Relaxed structures from a DFT study of these cases:
- Cu in place of one Ni atom 0.7 Å below the Si-terminated NiSi2(111) surface
- Cu in place of one Ni atom 3.8 Å below the Si-terminated NiSi2(111) surface

They can include metastable forms, forms that only their symmetry keeps from distorting, and reference structures, such as a clean host or a free molecule. Many lattices were held, and may come from another functional. Learned potentials proposed many of the starting structures, and made any amorphous part.

A slab (1 Cu, 15 Ni and 32 Si atoms), relaxed in rev-vdW-DF2 with the first 16 atoms held:
48
Lattice="7.6835 0 0 -3.8417 6.6541 0 0 0 24.5" pbc="T T F"
Si 0 2.218 5.5
Si 3.842 2.218 5.5
Si -1.921 5.545 5.5
Si 1.921 5.545 5.5
Ni 1.921 1.109 6.284
Ni 5.763 1.109 6.284
Ni 0 4.436 6.284
Ni 3.842 4.436 6.284
Si 0 0 7.068
Si 3.842 0 7.068
Si -1.921 3.327 7.068
Si 1.921 3.327 7.068
Si 1.921 1.109 8.637
Si 5.763 1.109 8.637
Si 0 4.436 8.637
Si 3.842 4.436 8.637
Ni 0 0 9.428
Ni 3.842 0.001 9.421
Ni 1.922 3.327 9.421
Ni 5.762 3.327 9.421
Si 0 2.221 10.227
Si 3.842 2.218 10.226
Si -1.918 5.544 10.227
Si 1.919 5.544 10.227
Si 0 0 11.787
Si 3.842 0.003 11.775
Si 1.924 3.325 11.775
Si 5.76 3.325 11.775
Ni 0 2.223 12.586
Ni 3.842 2.218 12.582
Ni -1.916 5.542 12.586
Ni 1.916 5.542 12.586
Si 1.921 1.109 13.347
Si 5.763 1.108 13.347
Si 3.842 4.436 13.347
Si 0 4.436 13.357
Si 3.843 2.218 14.942
Si 0.001 2.209 14.963
Si 1.931 5.55 14.963
Si -1.927 5.551 14.963
Ni 1.923 1.111 15.666
Ni 5.762 1.109 15.666
Ni 3.844 4.435 15.666
Cu 0.002 4.437 15.847
Si 0.001 0 16.409
Si 3.842 0.08 16.478
Si 1.992 3.288 16.478
Si 5.696 3.287 16.477

A slab (1 Cu, 15 Ni and 32 Si atoms), relaxed in rev-vdW-DF2 with the first 16 atoms held:
48
Lattice="7.6835 0 0 -3.8417 6.6541 0 0 0 24.5" pbc="T T F"
Si 0 2.218 5.5
Si 3.842 2.218 5.5
Si -1.921 5.545 5.5
Si 1.921 5.545 5.5
Ni 1.921 1.109 6.284
Ni 5.763 1.109 6.284
Ni 0 4.436 6.284
Ni 3.842 4.436 6.284
Si 0 0 7.068
Si 3.842 0 7.068
Si -1.921 3.327 7.068
Si 1.921 3.327 7.068
Si 1.921 1.109 8.637
Si 5.763 1.109 8.637
Si 0 4.436 8.637
Si 3.842 4.436 8.637
Ni 3.845 0.002 9.422
Ni 7.68 0.002 9.422
Ni 1.921 3.327 9.423
Ni 5.763 3.323 9.422
Si 0.004 2.22 10.236
Si 3.838 2.22 10.236
Si -1.921 5.545 10.205
Si 1.921 5.541 10.236
Si 3.876 0.02 11.779
Si 7.649 0.02 11.779
Si 1.921 3.327 11.784
Si 5.762 3.287 11.78
Ni 0 2.218 12.609
Ni 3.841 2.217 12.609
Cu -1.921 5.544 12.617
Ni 1.921 5.545 12.609
Si 5.762 1.109 13.399
Si 1.92 1.152 13.407
Si 0.037 4.414 13.407
Si 3.804 4.414 13.406
Si -0.005 2.216 14.995
Si 3.846 2.216 14.995
Si -1.921 5.546 15.037
Si 1.921 5.552 14.995
Ni 1.921 1.113 15.72
Ni 5.763 1.11 15.719
Ni 0.003 4.435 15.719
Ni 3.839 4.435 15.719
Si 3.847 0.004 16.443
Si 7.678 0.003 16.443
Si 1.921 3.328 16.439
Si 5.762 3.322 16.442
